Relaxed point defects in SbAs4Ga5 (P21)

Each is one defect in a periodic cell, named by the atoms that it adds and removes. Nearby atoms may have rearranged, and its site needn't be the most stable one. Unless it was free, the lattice is the bulk crystal's, which may come from another functional.

One As vacancy (As23Ga30Sb6, charge -3), loosely relaxed in r2SCAN+rVV10:
59
Lattice="6.9981 -6.6713 -0.0006 -3.5006 0 10.1028 -6.9981 -13.3425 0.0006" pbc="T T T"
Ga -2.271 -16.634 0.048
As -4.612 -10.822 0.074
Ga -2.304 -10.022 0.072
Ga 4.604 -9.957 0.109
As -1.161 -17.489 2.035
Sb -5.811 -14.174 2.009
Sb 1.183 -14.198 2.029
Ga -1.27 -13.287 2.038
Ga 1.141 -10.12 2.045
Sb 1.174 -7.487 2.024
Ga -1.315 -6.627 2.039
Ga 5.72 -6.604 2.032
Ga 1.237 -3.458 2.004
As -1.211 -10.821 2.113
Ga -5.784 -10.193 2.117
As -1.165 -4.161 2.058
As 2.378 -10.833 4.043
As 2.536 -4.146 3.997
As -2.317 -14.117 4.071
Ga -2.512 -10.022 4.088
As -2.376 -7.507 4.074
As 4.733 -7.485 4.101
Ga 2.456 -6.598 4.145
Ga -2.312 -3.282 4.066
Ga -2.059 -16.6 4.179
Ga -4.589 -13.233 4.157
Ga -4.69 -6.64 4.249
As -4.861 -10.801 4.293
Ga 1.244 -3.361 5.92
Ga -1.052 -13.266 6.035
Ga -7.954 -13.207 6.032
As -1.162 -10.779 6.023
Ga 1.129 -9.91 5.955
Ga -1.145 -6.654 6.023
As -1.084 -4.174 6.01
As -5.747 -14.28 6.072
Ga -7.714 -10.754 6.119
As -5.883 -7.739 6.072
As 1.191 -7.455 6.075
Sb -4.945 -10.779 7.807
Sb -4.443 -17.5 8.037
Ga -1.921 -16.548 8.049
As -2.274 -14.098 8.029
Ga -2.385 -10.001 8.023
As -2.328 -7.512 8.001
Ga -4.716 -6.806 8.007
As -2.217 -0.846 7.971
Ga -4.619 -13.378 8.09
Ga 2.441 -6.779 8.096
Sb -4.638 -4.172 8.08
Ga -2.159 -3.291 8.054
Ga -1.119 -6.644 9.945
Ga -8.099 -13.281 9.963
Ga -1.105 -13.287 9.999
As -5.819 -14.17 10.093
As -1.207 -10.817 10.078
As -5.825 -7.517 10.098
As 1.174 -7.499 10.091
As -1.07 -4.184 10.056

One As vacancy (As23Ga30Sb6, charge +1), loosely relaxed in r2SCAN+rVV10:
59
Lattice="6.9981 -6.6713 -0.0006 -3.5006 0 10.1028 -6.9981 -13.3425 0.0006" pbc="T T T"
As -2.34 -14.184 0.008
Ga -2.409 -9.964 0.044
As 4.627 -7.506 0
As 2.351 -4.156 0.014
Ga -2.349 -16.627 0.107
As -4.672 -10.866 0.13
Ga 4.599 -9.973 0.117
As -1.201 -10.9 1.993
Ga 1.152 -10.142 2.006
Sb 1.162 -7.52 2.016
Ga -1.272 -6.607 1.994
Ga 5.654 -6.626 2.048
Ga 1.148 -3.426 2.037
Sb 1.165 -14.234 2.062
Sb -5.849 -14.094 2.075
Ga -1.32 -13.366 2.078
As -1.204 -4.145 2.075
As -1.269 -17.502 2.156
Ga -5.905 -10.203 2.209
As 2.353 -10.851 4.022
As 2.31 -4.188 4.04
Ga -2.453 -16.582 4.123
As -2.511 -14.042 4.099
Ga -1.958 -9.876 4.058
As -2.322 -7.468 4.051
As 4.638 -7.51 4.089
Ga -2.354 -3.305 4.08
Ga -4.787 -12.926 4.235
Ga -4.635 -6.626 4.184
Ga 2.366 -6.646 4.167
Ga -5.723 -10.337 5.471
Ga 1.106 -3.258 5.939
As -1.127 -17.495 6.011
Ga -1.093 -13.417 5.993
Ga 1.156 -9.955 5.959
As -5.814 -7.745 5.989
Ga -1.133 -6.633 6.047
As -1.164 -4.158 6.044
As -5.885 -14.13 6.106
Ga -8.2 -13.297 6.062
As -1.111 -10.906 6.068
As 1.151 -7.507 6.091
Sb -4.687 -10.874 7.95
As -2.266 -14.195 8.022
As -2.29 -7.524 8.013
Ga -4.657 -6.893 8.018
Sb -4.626 -17.504 8.068
Ga -2.151 -16.635 8.116
Ga -4.614 -13.482 8.11
Ga -2.234 -9.986 8.076
Ga 2.345 -6.79 8.111
Sb -4.668 -4.236 8.086
Ga -2.214 -3.298 8.087
As -2.317 -0.84 8.053
Ga -8.12 -13.312 10.006
Ga -1.115 -13.345 9.991
Ga -1.142 -6.623 9.984
As -1.168 -10.884 10.101
As -5.836 -7.519 10.083

One As vacancy (As23Ga30Sb6, charge -1), loosely relaxed in r2SCAN+rVV10:
59
Lattice="6.9981 -6.6713 -0.0006 -3.5006 0 10.1028 -6.9981 -13.3425 0.0006" pbc="T T T"
As 2.34 -10.809 0.005
As -2.4 -7.543 0.033
Ga -2.372 -16.561 0.131
Ga 4.626 -9.949 0.131
Ga -2.955 -9.996 0.394
Ga -5.347 -10.075 1.781
Sb -5.783 -14.024 1.856
Ga 1.15 -3.352 1.928
As -0.948 -17.406 1.987
Sb 1.13 -14.151 1.994
Ga -1.358 -13.295 2.012
Ga 1.108 -10.151 2.021
Sb 1.126 -7.522 1.997
Ga -1.331 -6.624 2.033
Ga 5.735 -6.529 1.981
As -1.259 -10.845 2.092
As -1.195 -4.154 2.084
As 2.42 -4.136 3.918
Ga -2.243 -16.645 4
As 4.663 -7.472 3.996
As -2.33 -14.181 4.091
Ga -4.617 -13.312 4.12
As 2.325 -10.858 4.051
As -4.606 -10.849 4.05
As -2.358 -7.531 4.075
Ga 2.37 -6.61 4.108
Ga -2.358 -3.282 4.066
Ga -2.309 -10.043 4.154
Ga -4.645 -6.66 4.158
Ga 1.245 -3.298 5.901
As -1.16 -17.567 6.031
Ga -8.14 -13.363 5.985
Ga -5.877 -10.039 5.986
Ga 1.095 -9.995 5.999
As 1.121 -7.517 6.03
Ga -1.166 -6.633 6.009
As -1.084 -4.155 5.996
As -5.816 -14.193 6.069
Ga -1.17 -13.422 6.138
As -5.852 -7.561 6.092
As -1.196 -10.91 6.162
As -2.34 -0.893 7.943
As -2.317 -7.505 8.007
Ga 2.316 -6.828 8.047
Ga -2.148 -3.328 8.048
Sb -4.62 -17.542 8.111
As -2.257 -14.44 8.13
Ga -4.584 -13.524 8.146
Ga -2.335 -9.961 8.141
Ga -4.679 -6.838 8.121
Sb -4.624 -4.206 8.111
Sb -4.843 -10.87 8.275
Ga -2.002 -17.151 8.356
Ga -8.257 -12.806 9.688
Ga -1.135 -13.253 9.968
Ga -1.131 -6.656 9.972
As -6.016 -14.065 10.076
As 1.151 -7.5 10.092
As -1.116 -4.196 10.089

One As vacancy (As23Ga30Sb6, charge -2, atomic moments summing to 0.6 μB), loosely relaxed in r2SCAN+rVV10:
59
Lattice="6.9981 -6.6713 -0.0006 -3.5006 0 10.1028 -6.9981 -13.3425 0.0006" pbc="T T T"
Ga -2.29 -16.614 0.061
As -4.635 -10.824 0.05
Ga -2.349 -9.989 0.066
Ga 4.597 -9.955 0.111
Sb -5.806 -14.169 2.01
Sb 1.195 -14.191 2.033
Ga -1.255 -13.291 2.034
Ga 1.129 -10.126 2.045
Sb 1.179 -7.493 2.027
Ga -1.306 -6.628 2.04
Ga 5.721 -6.608 2.04
Ga 1.239 -3.452 2.015
As -1.171 -17.488 2.062
As -1.232 -10.831 2.091
Ga -5.811 -10.169 2.104
As -1.161 -4.164 2.059
As 2.376 -10.845 4.039
As 2.532 -4.162 4.022
As -2.305 -14.12 4.078
Ga -2.507 -10.01 4.088
As -2.368 -7.508 4.074
As 4.735 -7.495 4.104
Ga -2.312 -3.293 4.065
Ga -2.09 -16.593 4.193
Ga -4.585 -13.251 4.167
Ga 2.46 -6.612 4.152
As -4.86 -10.818 4.29
Ga -4.676 -6.647 4.257
Ga 1.222 -3.382 5.936
Ga -1.028 -13.262 6.035
Ga -7.952 -13.21 6.021
As -1.153 -10.784 6.006
Ga 1.137 -9.908 5.951
Ga -1.136 -6.66 6.025
As -1.099 -4.184 6.017
As -5.759 -14.303 6.062
Ga -7.613 -10.759 6.124
As -5.872 -7.751 6.08
As 1.198 -7.457 6.08
Sb -4.952 -10.788 7.805
Ga -1.96 -16.52 8.016
As -2.276 -14.083 8.024
Ga -2.374 -9.98 7.995
As -2.321 -7.503 8.002
Ga -4.702 -6.796 8.005
As -2.209 -0.837 7.974
Sb -4.453 -17.506 8.056
Ga -4.627 -13.393 8.059
Ga 2.447 -6.786 8.102
Sb -4.644 -4.167 8.081
Ga -2.166 -3.284 8.057
Ga -8.093 -13.282 9.963
Ga -1.099 -13.279 9.998
Ga -1.114 -6.645 9.952
As -5.812 -14.155 10.089
As -1.224 -10.815 10.07
As -5.822 -7.502 10.094
As 1.18 -7.497 10.096
As -1.079 -4.182 10.065

One Sb vacancy (As24Ga30Sb5, charge +3), relaxed in r2SCAN+rVV10:
59
Lattice="6.9981 -6.6713 -0.0006 -3.5006 0 10.1028 -6.9981 -13.3425 0.0006" pbc="T T T"
As 2.343 -10.861 0.025
As -2.351 -7.509 0.017
Ga -2.384 -16.663 0.133
As -2.393 -14.181 0.05
Ga 4.65 -9.969 0.118
Ga -2.578 -9.855 0.479
Sb -5.863 -14.205 2.013
Sb 1.157 -14.198 2.02
Ga -5.873 -10.15 1.996
Ga 1.161 -10.069 2.03
Sb 1.156 -7.477 2.014
Ga -1.289 -6.601 2.046
Ga 5.684 -6.645 2.029
Ga 1.14 -3.481 1.995
As -1.206 -17.537 2.078
Ga -1.291 -13.331 2.052
As -1.154 -10.88 2.094
As -1.21 -4.163 2.085
As -4.595 -10.887 4.003
As 2.356 -10.845 4.013
As 2.349 -4.184 4.009
Ga -2.36 -16.67 4.06
As -2.349 -14.199 4.066
Ga -4.617 -13.345 4.133
Ga -2.348 -9.906 4.056
As -2.337 -7.466 4.07
As 4.643 -7.502 4.058
Ga -4.61 -6.616 4.141
Ga -2.352 -3.295 4.074
Ga 2.377 -6.635 4.169
Ga -6.072 -9.851 5.571
Ga 1.125 -3.313 5.93
As -5.876 -14.169 6.04
Ga -8.185 -13.35 6.03
Ga -1.152 -13.318 5.99
As -1.153 -10.855 5.974
Ga 1.159 -9.973 5.954
Ga -1.107 -6.618 6.006
As -1.152 -4.157 6.016
As -1.171 -17.54 6.069
As -5.845 -7.506 6.071
As 1.161 -7.518 6.084
As -2.266 -14.118 8.012
As -2.261 -7.488 8.006
As -2.311 -0.865 8.008
Sb -4.657 -17.529 8.085
Ga -2.227 -16.584 8.066
Ga -4.666 -13.95 8.104
Ga -1.771 -9.835 8.057
Ga -4.623 -6.865 8.103
Ga 2.356 -6.818 8.1
Sb -4.636 -4.233 8.088
Ga -2.186 -3.317 8.061
Ga -8.172 -13.348 9.969
Ga -1.132 -13.304 10.005
Ga -1.099 -6.622 9.993
As -8.164 -10.885 10.052
As 1.154 -7.521 10.098
As -1.153 -4.179 10.091

One Sb vacancy (As24Ga30Sb5, charge -3), relaxed in r2SCAN+rVV10:
59
Lattice="6.9981 -6.6713 -0.0006 -3.5006 0 10.1028 -6.9981 -13.3425 0.0006" pbc="T T T"
As -4.72 -10.807 0.005
Ga -2.377 -16.604 0.125
Ga 4.548 -9.959 0.064
As -1.25 -10.834 1.919
Ga 1.094 -10.155 1.922
Sb -5.848 -14.164 1.986
Sb 1.156 -14.197 2.01
Ga -1.312 -13.304 1.991
Sb 1.1 -7.51 1.966
Ga -1.377 -6.626 1.988
Ga 5.682 -6.6 2.003
As -1.232 -4.161 2.029
Ga 1.131 -3.444 1.985
As -1.202 -17.481 2.104
Ga -5.802 -10.181 2.141
As 2.328 -10.862 3.948
Ga -2.433 -10.066 3.949
As -2.393 -7.534 4.022
As 4.631 -7.486 4.041
As 2.376 -4.163 3.995
Ga -2.391 -3.294 4.019
As -2.33 -14.181 4.063
Ga -4.586 -13.217 4.111
Ga 2.349 -6.619 4.104
Ga -2.271 -16.673 4.195
Ga -4.696 -6.67 4.246
As -4.726 -10.788 4.279
As -1.146 -10.829 5.928
Ga 1.112 -9.961 5.886
Ga 1.102 -3.283 5.902
As -5.897 -14.183 5.984
Ga -1.037 -13.32 6.025
Ga -8.18 -13.187 6.002
As 1.128 -7.497 6.036
Ga -1.193 -6.649 5.975
As -1.179 -4.163 5.977
As -0.86 -17.427 6.072
As -5.86 -7.766 6.083
Ga -2.389 -9.966 7.885
Ga -2.2 -16.664 7.972
As -2.348 -14.182 7.953
Ga -4.689 -13.328 7.952
As -2.335 -7.482 7.968
Ga -4.714 -6.779 7.985
Sb -4.663 -4.148 8.048
Ga -2.205 -3.273 8.043
As -2.298 -0.82 7.978
Sb -4.683 -17.5 8.063
Ga -4.605 -10.903 8.144
Ga 2.348 -6.785 8.057
Ga -8.122 -13.26 9.947
Ga -1.179 -13.297 9.924
Ga -1.158 -6.625 9.925
As -5.844 -14.156 10.026
As -1.235 -10.825 9.97
Ga -5.92 -9.974 9.965
As -5.894 -7.484 10.041
As 1.123 -7.494 10.069
As -1.152 -4.165 10.076

One Sb vacancy (As24Ga30Sb5, charge +1), loosely relaxed in r2SCAN+rVV10:
59
Lattice="6.9981 -6.6713 -0.0006 -3.5006 0 10.1028 -6.9981 -13.3425 0.0006" pbc="T T T"
As -2.413 -14.19 0.05
As -4.592 -10.83 0.019
As 4.636 -7.498 0.014
As 2.324 -4.185 0.005
Ga 4.608 -9.943 0.112
Ga -2.4 -16.665 0.158
As -1.261 -10.84 1.804
Sb -5.85 -14.164 2.034
Sb 1.172 -14.182 2.027
Ga -1.271 -13.278 2.023
Ga 1.076 -10.154 1.991
Sb 1.147 -7.524 2.018
Ga -1.309 -6.654 1.997
Ga 5.687 -6.621 2.048
Ga 1.123 -3.453 2.018
As -1.158 -17.512 2.093
Ga -5.795 -10.127 2.134
As -1.238 -4.18 2.068
Ga -2.39 -9.985 3.893
As 2.311 -10.883 4.005
As -2.342 -7.514 4.042
As 2.384 -4.16 4.016
Ga -2.282 -16.636 4.092
As -2.322 -14.164 4.063
As 4.641 -7.492 4.076
Ga -2.397 -3.305 4.061
Ga -4.584 -13.261 4.16
Ga -4.623 -6.677 4.194
Ga 2.37 -6.617 4.151
As -4.667 -10.815 4.274
As -1.171 -10.871 5.899
Ga 1.124 -9.955 5.933
Ga 1.118 -3.311 5.931
As -5.877 -14.163 6.038
Ga -1.122 -13.35 6.028
Ga -8.185 -13.28 6.049
Ga -1.141 -6.638 5.993
As -1.17 -4.159 6.003
As -1.104 -17.487 6.119
As -5.833 -7.557 6.143
As 1.145 -7.502 6.068
Ga -5.766 -10.034 6.524
As -2.296 -14.157 8.029
Ga -1.916 -9.859 7.984
As -2.313 -7.475 7.995
As -2.304 -0.84 8.018
Sb -4.706 -17.546 8.1
Ga -2.261 -16.669 8.126
Ga -4.683 -13.852 8.111
Ga 2.342 -6.831 8.101
Ga -4.677 -6.72 8.11
Sb -4.642 -4.127 8.079
Ga -2.178 -3.285 8.064
Ga -5.765 -10.071 9.603
Ga -8.181 -13.268 9.975
Ga -1.089 -13.335 9.985
Ga -1.138 -6.641 9.991
As -1.183 -10.873 10.066
As -5.835 -7.587 10.057

One Sb vacancy (As24Ga30Sb5, charge -1), loosely relaxed in r2SCAN+rVV10:
59
Lattice="6.9981 -6.6713 -0.0006 -3.5006 0 10.1028 -6.9981 -13.3425 0.0006" pbc="T T T"
Ga -2.353 -16.514 0.044
As 2.311 -10.874 0.035
Ga 4.59 -9.973 0.146
Sb -5.839 -14.159 1.936
Ga -5.701 -10.132 1.931
As -1.108 -17.477 1.973
Sb 1.173 -14.195 2.02
Ga -1.297 -13.305 1.983
Sb 1.134 -7.564 2.009
Ga -1.329 -6.665 2.018
Ga 5.685 -6.606 1.99
Ga 1.138 -3.449 1.994
As -1.152 -10.854 2.065
Ga 1.2 -10.232 2.118
As -1.234 -4.19 2.114
Ga -2.215 -16.653 4.016
As -2.308 -14.189 4.049
As -4.63 -10.913 4.042
As 4.608 -7.516 4.019
As 2.425 -4.174 3.976
Ga -4.62 -13.37 4.107
Ga -2.341 -10.051 4.092
As -2.351 -7.556 4.071
Ga 2.337 -6.635 4.129
Ga -2.4 -3.342 4.125
As 2.292 -10.941 4.192
Ga -4.656 -6.77 4.258
Ga 1.174 -3.325 5.914
As -5.896 -14.216 6.012
Ga -8.192 -13.343 5.977
Ga -1.176 -6.677 6.038
As -1.125 -4.189 6.042
As -1.127 -17.535 6.064
Ga -1.107 -13.361 6.074
Ga 0.961 -9.974 6.054
As 1.129 -7.511 6.076
As -1.362 -10.861 6.221
Ga -5.694 -10.429 6.247
As -5.828 -7.765 6.198
Ga -4.798 -12.855 7.813
As -2.46 -14.052 7.993
As -2.336 -7.543 8.032
As -2.289 -0.837 8.001
Sb -4.629 -17.539 8.077
Ga -2.207 -16.556 8.084
Ga 2.355 -6.826 8.092
Ga -4.643 -6.737 8.093
Sb -4.661 -4.137 8.112
Ga -2.184 -3.288 8.07
Ga -2.817 -9.999 8.423
Ga -1.148 -13.326 9.943
Ga -8.091 -13.206 9.919
Ga -5.294 -9.967 9.895
As -5.796 -14.018 9.952
As -7.842 -10.742 9.98
Ga -1.153 -6.639 9.973
As -5.846 -7.523 10.067
As 1.123 -7.52 10.09
As -1.125 -4.164 10.096

One Sb vacancy (As24Ga30Sb5, charge -2, atomic moments summing to 0.6 μB), loosely relaxed in r2SCAN+rVV10:
59
Lattice="6.9981 -6.6713 -0.0006 -3.5006 0 10.1028 -6.9981 -13.3425 0.0006" pbc="T T T"
As -4.689 -10.812 0.013
Ga -2.364 -16.596 0.103
Ga 4.55 -9.958 0.063
As -1.269 -10.841 1.932
Ga 1.09 -10.159 1.946
Sb -5.846 -14.155 1.985
Sb 1.154 -14.183 2.01
Ga -1.318 -13.312 1.981
Sb 1.106 -7.513 1.969
Ga -1.366 -6.622 1.992
Ga 5.675 -6.606 1.997
As -1.227 -4.156 2.029
Ga 1.155 -3.435 1.986
As -1.198 -17.489 2.08
Ga -5.807 -10.157 2.155
As 2.324 -10.867 3.968
Ga -2.433 -10.04 3.991
As -2.389 -7.526 4.026
As 4.627 -7.483 4.038
As 2.402 -4.171 3.997
Ga -2.385 -3.289 4.023
As -2.331 -14.169 4.061
Ga -4.607 -13.239 4.135
Ga 2.347 -6.621 4.104
Ga -2.233 -16.662 4.178
Ga -4.699 -6.676 4.244
As -4.741 -10.8 4.308
Ga 1.117 -9.936 5.896
Ga 1.112 -3.316 5.897
As -5.91 -14.227 5.986
Ga -1.043 -13.329 6.023
Ga -8.172 -13.208 5.999
As -1.146 -10.835 5.951
As 1.128 -7.484 6.037
Ga -1.19 -6.647 5.975
As -1.18 -4.17 5.976
As -0.832 -17.437 6.091
As -5.865 -7.801 6.082
Ga -4.719 -13.324 7.928
Ga -2.396 -9.947 7.907
Ga -2.178 -16.637 7.996
As -2.363 -14.163 7.96
Ga -4.695 -10.879 7.995
As -2.329 -7.48 7.968
Ga -4.713 -6.783 7.977
Sb -4.667 -4.154 8.044
Ga -2.2 -3.273 8.036
As -2.303 -0.823 7.974
Sb -4.658 -17.516 8.053
Ga 2.343 -6.793 8.062
Ga -8.13 -13.267 9.941
Ga -1.182 -13.3 9.921
Ga -1.163 -6.622 9.931
As -5.851 -14.148 10.015
As -1.255 -10.829 9.975
Ga -5.891 -9.954 9.981
As -5.888 -7.478 10.044
As 1.115 -7.498 10.067
As -1.147 -4.161 10.066

One Sb vacancy (As24Ga30Sb5, charge -4, atomic moments summing to 0.5 μB), loosely relaxed in r2SCAN+rVV10:
59
Lattice="6.9981 -6.6713 -0.0006 -3.5006 0 10.1028 -6.9981 -13.3425 0.0006" pbc="T T T"
As -4.681 -10.811 0.008
Ga -2.356 -16.607 0.128
Ga 4.51 -9.972 0.069
As -1.26 -10.824 1.94
Ga 1.088 -10.17 1.923
Sb -5.836 -14.17 1.998
Sb 1.152 -14.205 2.002
Ga -1.316 -13.298 1.998
Sb 1.105 -7.514 1.976
Ga -1.383 -6.633 1.99
Ga 5.691 -6.6 2.015
As -1.241 -4.16 2.027
Ga 1.13 -3.458 1.99
As -1.184 -17.487 2.107
Ga -5.782 -10.194 2.123
As 2.323 -10.847 3.959
Ga -2.438 -10.083 3.979
As -2.399 -7.542 4.027
As 2.4 -4.158 3.993
Ga -2.39 -3.284 4.027
As -2.317 -14.187 4.071
Ga -4.58 -13.233 4.138
As 4.65 -7.469 4.072
Ga 2.358 -6.61 4.116
Ga -2.218 -16.689 4.235
Ga -4.703 -6.663 4.232
As -4.739 -10.8 4.268
Ga 1.086 -9.96 5.895
Ga 1.11 -3.298 5.897
As -5.852 -14.21 6.028
Ga -1.038 -13.306 6.024
Ga -8.104 -13.181 6.022
As -1.176 -10.819 5.974
As 1.124 -7.492 6.047
Ga -1.21 -6.66 5.992
As -1.179 -4.17 5.982
As -7.725 -10.741 6.119
As -5.858 -7.738 6.08
Ga -4.937 -10.787 7.749
Ga -2.595 -10.036 7.887
Ga -2.135 -16.657 7.98
As -2.34 -14.176 7.953
Ga -4.659 -13.221 7.99
As -2.353 -7.517 7.974
Ga -4.716 -6.772 7.995
Ga -2.205 -3.271 8.046
As -2.285 -0.817 7.976
Sb -4.638 -17.493 8.057
Ga 2.356 -6.78 8.068
Sb -4.67 -4.139 8.056
Ga -1.168 -13.3 9.924
As -1.278 -10.827 9.948
Ga -5.844 -10.027 9.904
Ga -1.167 -6.632 9.918
As -5.834 -14.154 10.026
Ga -8.114 -13.262 9.955
As -5.886 -7.507 10.045
As 1.122 -7.498 10.078
As -1.14 -4.168 10.073

One Ga vacancy (As24Ga29Sb6, charge -3), loosely relaxed in r2SCAN+rVV10:
59
Lattice="6.9981 -6.6713 -0.0006 -3.5006 0 10.1028 -6.9981 -13.3425 0.0006" pbc="T T T"
Ga 4.673 -10.006 0.019
Ga -2.409 -16.64 0.12
Ga -2.366 -9.843 0.124
Sb -5.85 -14.201 2.007
Sb 1.167 -14.168 2.016
Ga -1.298 -13.291 2.033
Ga -5.853 -10.122 1.996
Ga 1.163 -10.132 2.005
Sb 1.128 -7.501 1.987
Ga -1.398 -6.686 1.968
Ga 5.678 -6.644 2.012
Ga 1.128 -3.506 1.988
As -1.209 -17.519 2.074
As -1.203 -10.831 2.068
As -1.22 -4.192 2.06
As 2.335 -10.867 4.035
As -4.655 -10.835 4.022
As 2.345 -4.189 4.019
Ga -2.363 -16.642 4.073
As -2.347 -14.162 4.076
Ga -2.341 -9.964 4.077
As -2.35 -7.489 4.088
As 4.649 -7.522 4.062
Ga 2.354 -6.663 4.144
Ga -2.361 -3.351 4.065
Ga -4.63 -13.291 4.155
Ga -4.68 -6.686 4.255
Ga -5.87 -9.848 5.948
Ga 1.102 -3.301 5.95
As -1.136 -17.498 6.02
Ga -8.152 -13.307 6.029
Ga -1.044 -13.342 6.02
As -1.136 -10.838 6.024
As -1.162 -4.188 6.044
As -5.848 -14.179 6.087
Ga 1.185 -10.009 6.059
As 1.159 -7.528 6.088
Ga -1.169 -6.707 6.128
As -5.745 -7.424 6.317
As -2.271 -14.167 8.02
As -2.531 -7.454 7.996
As -2.294 -0.85 8.015
Sb -4.647 -17.513 8.09
Ga -2.19 -16.617 8.065
Ga -4.613 -13.443 8.101
Sb -4.641 -10.833 8.085
Ga -2.164 -9.879 8.059
Ga 2.36 -6.8 8.097
Sb -4.655 -4.536 8.094
Ga -2.336 -3.33 8.059
As -5.711 -7.417 9.891
Ga -1.172 -6.696 9.865
Ga -8.125 -13.294 9.972
Ga -1.015 -13.33 9.994
As -5.851 -14.182 10.099
As -1.134 -10.853 10.089
As -8.123 -10.837 10.091
As 1.132 -7.529 10.086
As -1.165 -4.202 10.066

One Ga vacancy (As24Ga29Sb6, charge -2, atomic moments summing to 0.6 μB), loosely relaxed in r2SCAN+rVV10:
59
Lattice="6.9981 -6.6713 -0.0006 -3.5006 0 10.1028 -6.9981 -13.3425 0.0006" pbc="T T T"
As -2.35 -14.186 0.014
Ga 4.662 -9.993 0.009
Ga -2.409 -16.644 0.118
Ga -2.381 -9.846 0.099
Sb -5.843 -14.198 2.01
Sb 1.171 -14.173 2.045
Ga -1.295 -13.279 2.042
Ga -5.862 -10.127 1.999
Ga 1.15 -10.126 2.008
Sb 1.149 -7.502 1.974
Ga -1.352 -6.657 1.954
Ga 5.684 -6.642 2.006
Ga 1.133 -3.5 1.988
As -1.215 -17.519 2.075
As -1.209 -10.817 2.06
As -1.217 -4.181 2.052
As 2.342 -10.869 4.047
As -4.651 -10.835 4.029
As 2.344 -4.191 4.021
Ga -2.364 -16.644 4.075
As -2.338 -14.163 4.09
Ga -2.344 -9.964 4.07
As -2.332 -7.494 4.064
As 4.657 -7.522 4.058
Ga 2.367 -6.659 4.143
Ga -2.358 -3.345 4.062
Ga -4.625 -13.293 4.164
Ga -4.639 -6.672 4.263
As -1.143 -17.502 6.026
Ga -8.15 -13.31 6.03
As -1.135 -10.842 6.034
Ga -5.878 -9.874 5.953
As -1.157 -4.188 6.039
Ga 1.105 -3.302 5.952
As -5.85 -14.183 6.088
Ga -1.062 -13.336 6.052
Ga 1.173 -10.009 6.053
As 1.164 -7.539 6.082
Ga -1.152 -6.696 6.122
As -5.754 -7.452 6.299
As -2.286 -14.172 8.041
As -2.54 -7.447 7.976
As -2.291 -0.857 8.015
Sb -4.648 -17.517 8.089
Ga -2.197 -16.622 8.069
Ga -4.629 -13.461 8.109
Sb -4.642 -10.854 8.086
Ga -2.186 -9.872 8.054
Ga 2.371 -6.797 8.091
Sb -4.658 -4.564 8.106
Ga -2.342 -3.333 8.053
Ga -1.164 -6.681 9.848
As -5.739 -7.411 9.884
Ga -8.121 -13.298 9.974
Ga -1.033 -13.311 10.002
As -8.129 -10.839 10.092
As -1.145 -10.841 10.094
As 1.134 -7.524 10.074
As -1.167 -4.199 10.065

One interstitial As atom (As25Ga30Sb6, charge +1), relaxed in r2SCAN+rVV10:
61
Lattice="6.9981 -6.6713 -0.0006 -3.5006 0 10.1028 -6.9981 -13.3425 0.0006" pbc="T T T"
As -2.193 -14.286 0.042
As 2.321 -10.877 0.019
As -2.344 -7.495 0.029
As 4.638 -7.51 0.022
Ga 4.57 -9.966 0.139
Ga -2.367 -16.715 0.154
Ga -2.22 -9.921 0.22
As -6.153 -11.741 0.466
Ga 1.107 -3.43 1.944
Sb 1.155 -14.268 2.017
Sb -5.833 -14.039 2.044
Ga 1.145 -10.142 2.038
Sb 1.137 -7.515 2.023
Ga -1.298 -6.59 2.048
Ga -1.283 -13.319 2.1
Ga 5.584 -6.644 2.117
As -1.226 -4.127 2.083
As -1.468 -17.524 2.244
As -1.184 -10.872 2.167
Ga -6.089 -10.192 2.326
As 2.347 -10.895 4.021
Ga -2.573 -16.587 4.136
As -2.363 -14.146 4.122
As -4.639 -10.822 4.15
Ga -2.35 -9.949 4.108
As -2.344 -7.49 4.075
As 4.57 -7.53 4.118
As 2.181 -4.117 4.066
Ga -2.385 -3.327 4.092
Ga -4.611 -13.251 4.235
Ga -4.635 -6.679 4.16
Ga 2.31 -6.597 4.167
As -1.191 -17.514 5.888
Ga 1.147 -9.979 5.941
Ga -8.174 -13.305 6.01
As -1.127 -10.821 6.033
Ga -5.914 -9.961 6.029
Ga -1.154 -6.667 6.045
As -1.198 -4.207 6.037
Ga 1.029 -3.269 6.018
As -5.885 -14.17 6.11
Ga -1.12 -13.283 6.051
As -5.85 -7.515 6.102
As 1.136 -7.521 6.095
Ga -2.17 -16.621 7.896
As -2.343 -0.949 7.924
As -2.27 -14.184 8.009
As -2.293 -7.514 8.033
Ga -2.26 -3.384 8.048
Sb -4.625 -17.537 8.098
Ga -4.61 -13.458 8.096
Sb -4.578 -10.833 8.116
Ga -2.138 -9.961 8.069
Ga -4.639 -6.82 8.113
Ga 2.344 -6.81 8.115
Sb -4.708 -4.204 8.115
As -7.617 -11.107 9.397
Ga -7.905 -13.549 9.692
Ga -1.128 -13.34 9.993
Ga -1.136 -6.635 9.996
As -1.16 -4.176 10.077
